Relaxed structures from a DFT study of P on Se's site in free-standing monolayer InSe

They can include metastable forms and reference structures, such as a clean host or a free molecule. Learned potentials proposed many of the starting structures, and made any amorphous part.

A slab (In72PSe71, charge +1), relaxed in HSE06:
144
Lattice="24.2335 0 0 -12.1167 20.9868 0 0 0 21" pbc="T T F"
Se 8.087 2.328 7.84
Se 12.116 2.329 7.84
Se 16.146 2.328 7.836
Se 6.068 5.835 7.832
Se 10.099 5.829 7.839
Se 14.133 5.829 7.837
Se 18.166 5.836 7.829
Se -4.04 9.338 7.838
Se 0 9.34 7.841
Se 4.04 9.337 7.84
Se 8.078 9.33 7.839
Se 12.117 9.327 7.833
Se 16.155 9.33 7.837
Se -6.055 12.827 7.84
Se -2.019 12.827 7.847
Se 2.018 12.827 7.846
Se 6.056 12.826 7.839
Se 10.095 12.823 7.837
Se 14.138 12.823 7.836
Se -8.069 16.317 7.838
Se -4.037 16.323 7.847
Se -0.001 16.323 7.844
Se 4.037 16.322 7.844
Se 8.07 16.317 7.836
Se 12.117 16.312 7.829
Se -6.048 19.815 7.841
Se -2.019 19.819 7.846
Se 2.018 19.819 7.844
Se 6.048 19.815 7.837
Se 4.064 2.325 7.887
Se 20.17 2.325 7.886
Se -2.025 5.855 7.888
Se 2.026 5.855 7.888
Se -10.078 19.803 7.888
Se 10.08 19.803 7.886
Se 0.001 2.332 7.973
In 8.088 -0.001 9.103
In 12.117 0 9.099
In 16.145 0 9.099
In 2.069 3.527 9.088
In 6.108 3.522 9.106
In 10.106 3.501 9.096
In 14.127 3.501 9.094
In 18.125 3.522 9.102
In 22.166 3.526 9.087
In 0.001 7.043 9.122
In 4.085 7.026 9.107
In 8.091 7.003 9.095
In 12.117 7 9.092
In 16.142 7.003 9.092
In 20.148 7.027 9.104
In -2.024 10.503 9.103
In 2.024 10.503 9.103
In 6.066 10.5 9.096
In 10.101 10.491 9.092
In 14.133 10.492 9.091
In 18.168 10.5 9.095
In -4.039 13.991 9.101
In 0 13.995 9.102
In 4.039 13.991 9.099
In 8.076 13.982 9.094
In 12.117 13.976 9.092
In 16.158 13.982 9.095
In 10.094 17.434 9.102
In 14.14 17.433 9.104
In -6.052 17.48 9.102
In -2.016 17.487 9.102
In 2.017 17.487 9.1
In 6.053 17.48 9.099
In 12.117 20.931 9.087
In -8.037 20.963 9.122
In 8.037 20.963 9.119
In 8.089 0 11.904
In 12.117 0 11.899
In 16.145 0 11.901
In 6.113 3.523 11.9
In 10.108 3.502 11.898
In 14.125 3.501 11.896
In 18.12 3.523 11.896
In 0.001 7.036 11.913
In 4.088 7.03 11.9
In 8.093 7.005 11.897
In 12.117 7 11.893
In 16.14 7.004 11.894
In 20.145 7.031 11.898
In -2.024 10.503 11.904
In 2.025 10.503 11.905
In 6.067 10.501 11.898
In 10.101 10.491 11.892
In 14.132 10.491 11.891
In 18.167 10.501 11.896
In -4.039 13.991 11.901
In 0 13.995 11.902
In 4.039 13.991 11.899
In 8.076 13.98 11.895
In 12.117 13.974 11.894
In 16.158 13.98 11.896
In 10.092 17.429 11.896
In 14.142 17.429 11.898
In -6.052 17.48 11.904
In -2.016 17.487 11.902
In 2.016 17.487 11.9
In 6.053 17.48 11.901
In -8.042 20.967 11.913
In 8.044 20.967 11.909
In 2.072 3.528 11.959
In 22.162 3.528 11.959
In 12.117 20.926 11.959
P 0 2.332 12.701
Se 4.083 2.334 13.135
Se 20.15 2.333 13.133
Se 14.132 5.831 13.149
Se -2.043 5.868 13.133
Se 2.043 5.867 13.135
Se 16.152 9.331 13.149
Se 10.096 12.821 13.149
Se 14.137 12.82 13.149
Se -10.076 19.781 13.133
Se 10.076 19.781 13.132
Se 8.095 2.33 13.163
Se 12.117 2.331 13.155
Se 16.139 2.33 13.16
Se 6.076 5.84 13.168
Se 10.103 5.831 13.152
Se 18.157 5.84 13.165
Se -4.046 9.343 13.162
Se 0 9.346 13.171
Se 4.046 9.343 13.163
Se 8.082 9.331 13.151
Se 12.117 9.328 13.15
Se -6.058 12.826 13.155
Se -2.019 12.829 13.157
Se 2.02 12.829 13.157
Se 6.058 12.826 13.154
Se -8.068 16.309 13.161
Se -4.036 16.322 13.157
Se 0.001 16.324 13.158
Se 4.036 16.322 13.154
Se 8.068 16.31 13.159
Se 12.116 16.303 13.165
Se -6.042 19.812 13.171
Se -2.016 19.82 13.157
Se 2.017 19.819 13.154
Se 6.043 19.812 13.167

A slab (In72PSe71, charge +1), relaxed in HSE06:
144
Lattice="24.2335 0 0 -12.1167 20.9868 0 0 0 21" pbc="T T F"
Se 4.213 2.297 7.536
Se -9.978 19.691 7.537
Se 0.158 2.244 7.55
Se 2.02 5.955 7.687
Se -5.976 19.776 7.724
Se 9.992 19.762 7.692
Se 8.164 2.333 7.783
Se 6.088 5.853 7.787
Se 8.09 9.339 7.841
Se 4.045 9.367 7.836
Se 10.096 12.813 7.842
Se -8.034 16.253 7.783
Se -3.998 16.282 7.831
Se 8.05 16.303 7.836
Se 12.113 16.29 7.785
Se -1.961 19.81 7.83
Se 12.19 2.338 7.888
Se 10.138 5.836 7.85
Se 14.186 5.825 7.938
Se -0.012 9.313 7.913
Se 12.14 9.317 7.879
Se 16.187 9.291 7.937
Se -6.025 12.763 7.888
Se -2.009 12.785 7.903
Se 2.017 12.827 7.871
Se 6.056 12.83 7.851
Se 14.153 12.792 7.852
Se 0.022 16.313 7.87
Se 4.039 16.329 7.872
Se 2.062 19.836 7.903
Se 6.066 19.842 7.912
Se 16.267 2.353 8.001
Se 18.233 5.799 8.035
Se -3.999 9.225 8
Se 20.382 2.376 8.236
Se -1.962 5.651 8.235
In 2.214 3.518 8.697
In 12.201 20.815 8.698
In -8.043 20.97 8.847
In 6.107 3.485 8.974
In 4.057 7.011 9.026
In -10.06 17.456 8.974
In -6.034 17.467 9.028
In 10.097 17.468 9.027
In -4.005 20.98 9.028
In 12.137 0 9.131
In 10.139 3.502 9.098
In 8.1 7.002 9.077
In 12.132 6.996 9.144
In 2.032 10.502 9.123
In 6.073 10.502 9.102
In 10.107 10.49 9.11
In 14.146 10.484 9.144
In -8.058 13.958 9.099
In -4.026 13.977 9.131
In 0.006 13.989 9.136
In 4.044 13.991 9.118
In 8.08 13.979 9.102
In 12.125 13.974 9.078
In -2.005 17.484 9.099
In 2.026 17.49 9.136
In 6.06 17.479 9.123
In -1.566 3.24 9.224
In 14.177 3.497 9.189
In 0.094 7.006 9.175
In 16.173 6.988 9.228
In -6.035 10.462 9.189
In -2.004 10.484 9.201
In 8.116 20.905 9.176
In 4.058 20.981 9.201
In 18.229 3.511 9.335
In 20.213 6.947 9.335
P -0.448 2.597 11.511
In 2.013 3.637 11.468
In 11.997 20.93 11.468
In 3.977 0.038 11.65
In 8.04 0.013 11.825
In 5.979 3.493 11.778
In 4.032 7.002 11.834
In -6.086 17.52 11.825
In 10.091 17.495 11.834
In -10.131 17.563 11.779
In 12.083 0.003 11.931
In 10.048 3.504 11.897
In 8.066 6.998 11.876
In 12.088 7.006 11.944
In 2.023 10.514 11.925
In 6.06 10.497 11.902
In 10.089 10.501 11.911
In 14.116 10.517 11.944
In -8.105 14.035 11.897
In -4.056 14.023 11.93
In -0.008 14.008 11.936
In 4.037 13.995 11.918
In 8.078 13.994 11.902
In 12.111 14.006 11.877
In -2.042 17.505 11.898
In 2.004 17.492 11.936
In 6.045 17.481 11.925
In 14.079 3.503 11.988
In 0.042 7.044 11.976
In 16.108 7.026 12.031
In -6.09 10.545 11.988
In -2.025 10.525 11.998
In 8.056 20.932 11.977
In 4.011 20.98 11.999
In 18.056 3.556 12.122
In 20.086 7.075 12.121
Se 3.841 2.359 12.908
In 22.042 3.603 12.905
Se -10.217 19.982 12.907
Se -6.167 19.887 13.009
Se 7.977 2.34 13.08
Se 2.03 5.726 13.076
Se 6.023 5.8 13.074
Se 4.036 9.301 13.141
Se 8.102 16.344 13.142
Se -8.133 16.41 13.081
Se -4.089 16.376 13.14
Se 12.127 16.373 13.077
Se -2.087 19.842 13.14
Se 10.194 19.868 13.072
Se 12.042 2.332 13.194
Se 10.056 5.828 13.165
Se 14.085 5.837 13.243
Se 8.068 9.318 13.153
Se 12.096 9.342 13.189
Se 0.018 9.357 13.236
Se 16.126 9.372 13.243
Se 2.019 12.837 13.184
Se 6.061 12.827 13.163
Se 10.102 12.843 13.152
Se -6.093 12.895 13.194
Se -2.034 12.87 13.21
Se 14.12 12.867 13.164
Se -0.029 16.343 13.178
Se 4.032 16.323 13.183
Se 1.975 19.816 13.21
Se 6.043 19.795 13.238
Se 16.066 2.314 13.297
Se -4.066 9.419 13.297
Se 18.107 5.872 13.383
Se 19.984 2.224 13.464
Se -2.029 6.074 13.464

A slab (In72PSe71, charge +1), relaxed in HSE06:
144
Lattice="24.2335 0 0 -12.1167 20.9868 0 0 0 21" pbc="T T F"
Se 4.211 2.297 7.539
Se -9.98 19.691 7.541
Se 0.152 2.245 7.56
Se 2.02 5.955 7.691
Se -5.977 19.775 7.728
Se 9.99 19.759 7.69
Se 8.161 2.332 7.786
Se 6.086 5.853 7.791
Se 8.088 9.338 7.846
Se 4.043 9.366 7.843
Se 10.094 12.812 7.846
Se -8.035 16.252 7.785
Se -3.999 16.282 7.835
Se 8.048 16.302 7.843
Se 12.111 16.289 7.79
Se -1.963 19.808 7.835
Se 12.187 2.337 7.891
Se 10.136 5.835 7.853
Se 14.185 5.823 7.939
Se -0.013 9.312 7.918
Se 12.137 9.316 7.88
Se 16.186 9.29 7.939
Se -6.026 12.763 7.891
Se -2.01 12.784 7.909
Se 2.016 12.826 7.877
Se 6.054 12.829 7.857
Se 14.152 12.791 7.853
Se 0.02 16.312 7.875
Se 4.037 16.327 7.877
Se 2.061 19.835 7.909
Se 6.065 19.841 7.918
Se 16.265 2.351 8.002
Se 18.233 5.797 8.033
Se -4 9.224 8.003
Se -1.961 5.649 8.249
Se 20.38 2.372 8.251
In 2.212 3.517 8.7
In 12.197 20.812 8.7
In -8.045 20.97 8.85
In 6.105 3.483 8.978
In 4.056 7.009 9.031
In -10.061 17.456 8.977
In -6.036 17.466 9.032
In 10.095 17.469 9.031
In -4.007 20.98 9.032
In 12.135 -0.001 9.136
In 10.137 3.501 9.101
In 8.099 7.001 9.081
In 12.131 6.995 9.145
In 2.029 10.501 9.13
In 6.071 10.501 9.109
In 10.105 10.489 9.114
In 14.145 10.483 9.145
In -8.06 13.957 9.101
In -4.028 13.977 9.135
In 0.004 13.988 9.142
In 4.042 13.99 9.124
In 8.078 13.978 9.108
In 12.123 13.972 9.081
In -2.007 17.483 9.104
In 2.025 17.488 9.142
In 6.057 17.478 9.13
In -1.569 3.239 9.241
In 14.176 3.496 9.191
In 0.097 7.006 9.182
In 16.174 6.986 9.228
In -6.036 10.461 9.19
In -2.006 10.482 9.206
In 8.118 20.898 9.181
In 4.056 20.982 9.206
In 18.224 3.512 9.339
In 20.208 6.946 9.339
P -0.445 2.591 11.525
In 2.015 3.639 11.472
In 11.993 20.922 11.472
In 3.976 0.038 11.653
In 8.038 0.012 11.829
In 5.979 3.492 11.782
In 4.031 7.001 11.84
In -6.088 17.519 11.829
In 10.09 17.496 11.84
In -10.131 17.56 11.782
In 12.081 0.002 11.935
In 10.046 3.503 11.9
In 8.064 6.997 11.88
In 12.086 7.005 11.946
In 2.021 10.513 11.931
In 6.058 10.496 11.908
In 10.087 10.5 11.915
In 14.113 10.517 11.945
In -4.058 14.022 11.935
In -0.009 14.007 11.942
In 4.036 13.994 11.925
In 8.076 13.992 11.908
In 12.109 14.004 11.88
In 16.127 14.034 11.899
In -2.043 17.504 11.904
In 2.002 17.49 11.942
In 6.043 17.479 11.931
In 14.076 3.502 11.99
In 0.043 7.046 11.981
In 16.107 7.025 12.031
In -2.027 10.524 12.003
In 18.142 10.544 11.99
In 8.057 20.925 11.981
In 4.01 20.98 12.004
In 18.049 3.559 12.125
In 20.081 7.075 12.125
Se 3.841 2.358 12.911
In 22.04 3.599 12.911
Se -10.218 19.98 12.909
Se -6.17 19.886 13.012
Se 7.976 2.339 13.085
Se 2.029 5.725 13.082
Se 6.022 5.799 13.079
Se 4.034 9.299 13.146
Se 8.101 16.343 13.146
Se -8.134 16.408 13.085
Se -4.09 16.375 13.145
Se 12.126 16.371 13.079
Se -2.089 19.841 13.145
Se 10.193 19.867 13.083
Se 12.04 2.331 13.197
Se 10.055 5.827 13.167
Se 14.083 5.837 13.243
Se 8.066 9.317 13.158
Se 12.095 9.341 13.191
Se 0.015 9.358 13.242
Se 16.124 9.371 13.243
Se 2.017 12.836 13.19
Se 6.06 12.826 13.17
Se 10.101 12.841 13.157
Se -6.096 12.893 13.196
Se -2.037 12.869 13.214
Se 14.119 12.865 13.167
Se -0.031 16.342 13.184
Se 4.029 16.321 13.19
Se 1.974 19.815 13.214
Se 6.041 19.794 13.243
Se 16.061 2.314 13.302
Se -4.069 9.419 13.3
Se 18.102 5.873 13.389
Se 19.978 2.223 13.46
Se -2.032 6.073 13.461

A slab (In72PSe71, net moment 1 μB), relaxed in HSE06:
144
Lattice="24.2335 0 0 -12.1167 20.9868 0 0 0 21" pbc="T T F"
Se 8.08 2.331 7.84
Se 12.117 2.33 7.838
Se 16.153 2.331 7.84
Se 6.058 5.829 7.842
Se 10.097 5.829 7.837
Se 14.136 5.829 7.837
Se 18.175 5.829 7.841
Se -4.039 9.33 7.84
Se 0 9.325 7.849
Se 4.039 9.33 7.84
Se 8.078 9.328 7.837
Se 12.117 9.327 7.835
Se 16.156 9.328 7.837
Se -6.057 12.826 7.838
Se -2.019 12.825 7.842
Se 2.019 12.825 7.842
Se 6.057 12.826 7.838
Se 10.097 12.825 7.837
Se 14.136 12.825 7.837
Se -8.076 16.322 7.84
Se -4.039 16.324 7.842
Se 0 16.323 7.842
Se 4.039 16.324 7.842
Se 8.076 16.322 7.84
Se 12.117 16.323 7.841
Se -6.06 19.822 7.849
Se -2.02 19.82 7.842
Se 2.02 19.82 7.842
Se 6.06 19.822 7.849
Se 0 2.332 7.925
Se 4.044 2.329 7.851
Se 20.19 2.329 7.851
Se -2.02 5.835 7.851
Se 2.019 5.835 7.851
Se -10.093 19.818 7.851
Se 10.093 19.818 7.851
In 4.04 -0.001 9.109
In 8.079 0.001 9.098
In 12.117 0 9.095
In 16.154 0.001 9.097
In 20.193 -0.001 9.109
In 2.046 3.513 9.125
In 6.065 3.499 9.098
In 10.099 3.498 9.092
In 14.134 3.498 9.092
In 18.168 3.499 9.098
In 22.188 3.513 9.125
In -4.043 7.001 9.098
In 0 6.997 9.109
In 4.043 7.001 9.098
In 8.079 6.996 9.091
In 12.117 6.996 9.09
In 16.154 6.996 9.091
In -6.06 10.495 9.092
In -2.021 10.494 9.098
In 2.021 10.494 9.098
In 6.06 10.495 9.092
In 10.098 10.493 9.09
In 14.136 10.493 9.09
In -8.077 13.989 9.092
In -4.039 13.991 9.095
In 0 13.992 9.096
In 4.039 13.991 9.095
In 8.077 13.989 9.092
In 12.117 13.99 9.091
In -10.095 17.483 9.098
In -6.058 17.487 9.098
In -2.019 17.489 9.096
In 2.019 17.489 9.096
In 6.058 17.487 9.097
In 10.095 17.483 9.098
In 12.117 20.956 9.125
In 4.04 0 11.909
In 8.081 0.001 11.897
In 12.117 0 11.894
In 16.152 0.001 11.897
In 20.194 0 11.909
In 2.046 3.513 11.945
In 6.074 3.501 11.896
In 10.102 3.499 11.891
In 14.132 3.499 11.891
In 18.16 3.501 11.896
In 22.187 3.513 11.946
In 0 6.996 11.909
In 4.049 7.007 11.896
In 8.082 6.998 11.891
In 12.117 6.997 11.889
In 16.152 6.998 11.891
In 20.184 7.007 11.896
In -6.062 10.497 11.891
In -2.022 10.496 11.897
In 2.021 10.496 11.897
In 6.061 10.497 11.891
In 10.098 10.493 11.889
In 14.135 10.493 11.889
In -8.076 13.987 11.891
In -4.039 13.991 11.894
In 0 13.992 11.895
In 4.039 13.991 11.894
In 8.076 13.987 11.891
In 12.117 13.987 11.891
In -6.057 17.486 11.897
In -2.019 17.489 11.895
In 2.019 17.489 11.895
In 6.057 17.486 11.897
In 10.092 17.474 11.896
In 14.141 17.474 11.896
In 12.117 20.956 11.945
P 0 2.332 12.84
Se 12.117 2.332 13.147
Se 6.065 5.834 13.148
Se 10.1 5.831 13.144
Se 14.134 5.831 13.144
Se 18.168 5.834 13.148
Se 8.08 9.329 13.144
Se 12.117 9.327 13.143
Se 16.153 9.329 13.144
Se -6.058 12.825 13.147
Se -2.02 12.828 13.149
Se 2.02 12.828 13.149
Se 6.058 12.825 13.147
Se 10.097 12.823 13.144
Se 14.136 12.823 13.144
Se -4.037 16.322 13.149
Se 0 16.323 13.149
Se 4.037 16.322 13.149
Se 12.117 16.315 13.148
Se -2.017 19.82 13.149
Se 2.017 19.82 13.149
Se 4.072 2.331 13.165
Se 8.09 2.332 13.15
Se 16.144 2.332 13.15
Se 20.161 2.331 13.165
Se -2.036 5.859 13.165
Se 2.035 5.859 13.165
Se -4.045 9.337 13.15
Se 0 9.334 13.151
Se 4.045 9.337 13.15
Se -8.072 16.313 13.15
Se 8.072 16.313 13.15
Se -10.08 19.792 13.165
Se -6.052 19.817 13.151
Se 6.052 19.817 13.151
Se 10.08 19.792 13.165

A slab (In72PSe71, net moment 1 μB), relaxed in HSE06:
144
Lattice="24.2335 0 0 -12.1167 20.9868 0 0 0 21" pbc="T T F"
Se 4.183 2.304 7.441
Se -10.001 19.71 7.442
Se 0.11 2.269 7.512
Se 2.005 5.947 7.597
Se -5.989 19.781 7.616
Se 9.988 19.774 7.596
Se 8.152 2.333 7.67
Se 10.137 5.833 7.732
Se 6.08 5.85 7.674
Se 8.09 9.334 7.722
Se 4.042 9.359 7.722
Se 2.014 12.824 7.75
Se 6.055 12.827 7.73
Se 10.097 12.811 7.722
Se 14.154 12.789 7.732
Se -8.042 16.258 7.67
Se -4.003 16.283 7.715
Se 4.037 16.328 7.75
Se 8.052 16.305 7.722
Se 12.11 16.294 7.674
Se -1.966 19.81 7.715
Se 12.188 2.337 7.77
Se 14.194 5.821 7.822
Se -0.016 9.3 7.811
Se 12.142 9.313 7.758
Se 16.193 9.282 7.822
Se -6.027 12.761 7.77
Se -2.011 12.777 7.794
Se 0.018 16.312 7.753
Se 2.065 19.838 7.794
Se 6.074 19.848 7.811
Se 16.277 2.352 7.896
Se 18.249 5.787 7.924
Se -3.996 9.213 7.896
Se 20.402 2.377 8.172
Se -1.955 5.628 8.171
In 2.182 3.516 8.643
In 12.182 20.837 8.643
In -8.06 20.977 8.747
In 6.087 3.481 8.863
In 4.04 7 8.918
In -10.068 17.472 8.863
In -6.04 17.469 8.914
In 10.094 17.486 8.918
In -4.013 20.98 8.914
In 12.137 0 9.015
In 10.135 3.497 8.979
In 8.095 6.995 8.958
In 12.14 6.989 9.023
In 2.024 10.496 9.007
In 6.068 10.497 8.981
In 10.109 10.487 8.987
In 14.154 10.477 9.023
In -8.058 13.959 8.979
In -4.028 13.974 9.015
In 0.004 13.984 9.019
In 4.04 13.99 8.994
In 8.079 13.981 8.981
In 12.125 13.976 8.958
In -2.009 17.483 8.981
In 2.027 17.489 9.019
In 6.059 17.484 9.007
In 16.184 -0.002 9.101
In 14.186 3.49 9.074
In 0.09 6.999 9.115
In 16.197 6.972 9.115
In -6.027 10.454 9.074
In -2.004 10.47 9.101
In 8.12 20.907 9.115
In -1.585 3.247 9.275
In 18.244 3.507 9.257
In 20.221 6.931 9.257
In 24.111 0.027 11.409
In 1.935 3.59 11.409
In 3.969 0.041 11.551
P -0.495 2.618 11.555
In 8.036 0.012 11.711
In 5.961 3.49 11.666
In 4.01 6.985 11.724
In -6.09 17.519 11.711
In 10.092 17.52 11.724
In -10.139 17.577 11.666
In 12.084 0.003 11.813
In 10.046 3.499 11.777
In 8.062 6.992 11.756
In 12.099 6.998 11.821
In 2.017 10.512 11.806
In 6.055 10.491 11.779
In 10.091 10.497 11.787
In 14.125 10.508 11.821
In -8.104 14.035 11.777
In -4.057 14.018 11.813
In -0.008 14.003 11.818
In 4.035 13.993 11.793
In 8.079 13.995 11.78
In 12.112 14.007 11.756
In -2.044 17.503 11.781
In 2.005 17.49 11.818
In 6.041 17.482 11.806
In 14.094 3.492 11.871
In -0.001 7.02 11.916
In 16.144 7.002 11.917
In -6.075 10.533 11.871
In -2.024 10.508 11.9
In 4.025 20.984 11.9
In 8.056 20.975 11.916
In 18.131 3.521 12.044
In 20.153 7.022 12.044
Se 3.844 2.356 12.809
Se -10.215 19.978 12.809
Se -6.164 19.882 12.897
Se 7.974 2.341 12.96
Se 2.035 5.723 12.978
Se 6.025 5.8 12.957
Se 10.059 5.826 13.04
Se 4.037 9.3 13.017
Se 8.069 9.316 13.028
Se 6.061 12.824 13.036
Se 10.103 12.838 13.028
Se 14.121 12.86 13.04
Se 8.101 16.339 13.017
Se -8.137 16.408 12.961
Se -4.09 16.374 13.021
Se 12.125 16.367 12.957
Se -2.089 19.84 13.021
Se 10.198 19.861 12.978
Se 12.039 2.331 13.072
Se 14.092 5.834 13.116
Se 12.098 9.338 13.063
Se 0.034 9.378 13.13
Se 16.13 9.364 13.116
Se 2.023 12.841 13.062
Se -6.096 12.893 13.072
Se -2.035 12.873 13.09
Se -0.032 16.342 13.057
Se 4.027 16.312 13.062
Se 1.97 19.811 13.09
Se 6.031 19.766 13.13
Se 16.062 2.315 13.182
Se -4.071 9.417 13.182
Se 18.118 5.863 13.277
Se 19.971 2.19 13.374
Se -2.009 6.094 13.375
In -1.881 3.418 13.559

A slab (In72PSe71, charge -1), relaxed in HSE06:
144
Lattice="24.2335 0 0 -12.1167 20.9868 0 0 0 21" pbc="T T F"
Se 0 2.332 7.828
Se 4.015 2.337 7.788
Se 8.072 2.332 7.761
Se 12.117 2.332 7.757
Se 16.162 2.332 7.761
Se 20.218 2.337 7.788
Se -2.012 5.807 7.788
Se 2.012 5.807 7.788
Se 6.052 5.826 7.763
Se 10.095 5.829 7.756
Se 14.139 5.829 7.756
Se 18.182 5.826 7.763
Se -4.036 9.322 7.761
Se 0 9.317 7.77
Se 4.036 9.322 7.761
Se 8.076 9.326 7.756
Se 12.117 9.328 7.755
Se 16.157 9.326 7.756
Se -6.058 12.825 7.757
Se -2.019 12.823 7.76
Se 2.019 12.823 7.76
Se 6.059 12.825 7.757
Se 10.098 12.828 7.756
Se 14.136 12.828 7.756
Se -8.081 16.328 7.761
Se -4.041 16.325 7.76
Se 0 16.323 7.759
Se 4.041 16.325 7.76
Se 8.081 16.328 7.761
Se 12.117 16.331 7.763
Se -10.113 19.839 7.788
Se -6.067 19.826 7.769
Se -2.022 19.822 7.76
Se 2.022 19.822 7.76
Se 6.068 19.826 7.769
Se 10.114 19.839 7.788
In 4.024 0.009 9.041
In 8.07 0.001 9.016
In 12.117 0 9.01
In 16.164 0.001 9.016
In 20.21 0.009 9.041
In 6.038 3.489 9.021
In 10.091 3.495 9.009
In 14.142 3.495 9.009
In 18.196 3.489 9.021
In -4.021 6.982 9.021
In 0 6.978 9.041
In 4.021 6.982 9.021
In 8.068 6.99 9.01
In 12.117 6.993 9.007
In 16.166 6.99 9.01
In -6.052 10.49 9.009
In -2.016 10.486 9.016
In 2.017 10.486 9.016
In 6.053 10.49 9.009
In 10.095 10.495 9.007
In 14.139 10.495 9.007
In -8.078 13.998 9.009
In -4.039 13.991 9.01
In 0 13.989 9.011
In 4.039 13.991 9.01
In 8.078 13.998 9.009
In 12.117 14.003 9.01
In -10.1 17.511 9.021
In -6.064 17.496 9.016
In -2.021 17.49 9.011
In 2.022 17.49 9.011
In 6.064 17.496 9.016
In 10.1 17.511 9.021
In 0 0.013 9.136
In -2.008 3.491 9.136
In 2.008 3.491 9.136
In 4.025 0.008 11.844
In 8.073 0.002 11.815
In 12.117 0 11.809
In 16.161 0.002 11.815
In 20.209 0.008 11.844
In 6.032 3.488 11.818
In 10.092 3.495 11.807
In 14.142 3.495 11.807
In 18.202 3.488 11.818
In -4.017 6.978 11.818
In 0 6.979 11.844
In 4.017 6.978 11.818
In 8.068 6.99 11.808
In 12.117 6.993 11.805
In 16.166 6.99 11.808
In -6.053 10.491 11.807
In -2.018 10.488 11.815
In 2.018 10.488 11.815
In 6.053 10.491 11.807
In 10.095 10.495 11.805
In 14.138 10.495 11.805
In -8.077 13.998 11.807
In -4.039 13.991 11.809
In 0 13.989 11.81
In 4.039 13.991 11.809
In 8.078 13.997 11.807
In 12.117 14.003 11.808
In -10.102 17.517 11.818
In -6.063 17.493 11.815
In -2.021 17.49 11.81
In 2.021 17.49 11.81
In 6.063 17.493 11.815
In 10.102 17.517 11.818
In 0 0.174 11.949
In -1.869 3.411 11.949
In 1.869 3.411 11.949
Se 4.053 2.33 13.091
Se 8.081 2.334 13.063
Se 12.117 2.333 13.059
Se 16.153 2.334 13.063
Se 20.18 2.33 13.091
Se -2.025 5.843 13.091
Se 2.025 5.843 13.091
Se 6.059 5.83 13.065
Se 10.098 5.83 13.057
Se 14.136 5.83 13.057
Se 18.175 5.83 13.065
Se -4.042 9.329 13.063
Se 0 9.34 13.072
Se 4.042 9.329 13.063
Se 8.079 9.328 13.057
Se 12.117 9.328 13.056
Se 16.155 9.328 13.057
Se -6.059 12.825 13.059
Se -2.02 12.828 13.063
Se 2.021 12.828 13.063
Se 6.059 12.825 13.059
Se 10.098 12.825 13.057
Se 14.136 12.825 13.057
Se -8.078 16.319 13.063
Se -4.037 16.321 13.063
Se 0 16.323 13.061
Se 4.037 16.321 13.063
Se 8.078 16.319 13.063
Se 12.117 16.323 13.065
Se -10.088 19.81 13.091
Se -6.048 19.815 13.072
Se -2.017 19.821 13.063
Se 2.017 19.821 13.063
Se 6.048 19.815 13.072
Se 10.089 19.81 13.091
P 0 2.332 13.245
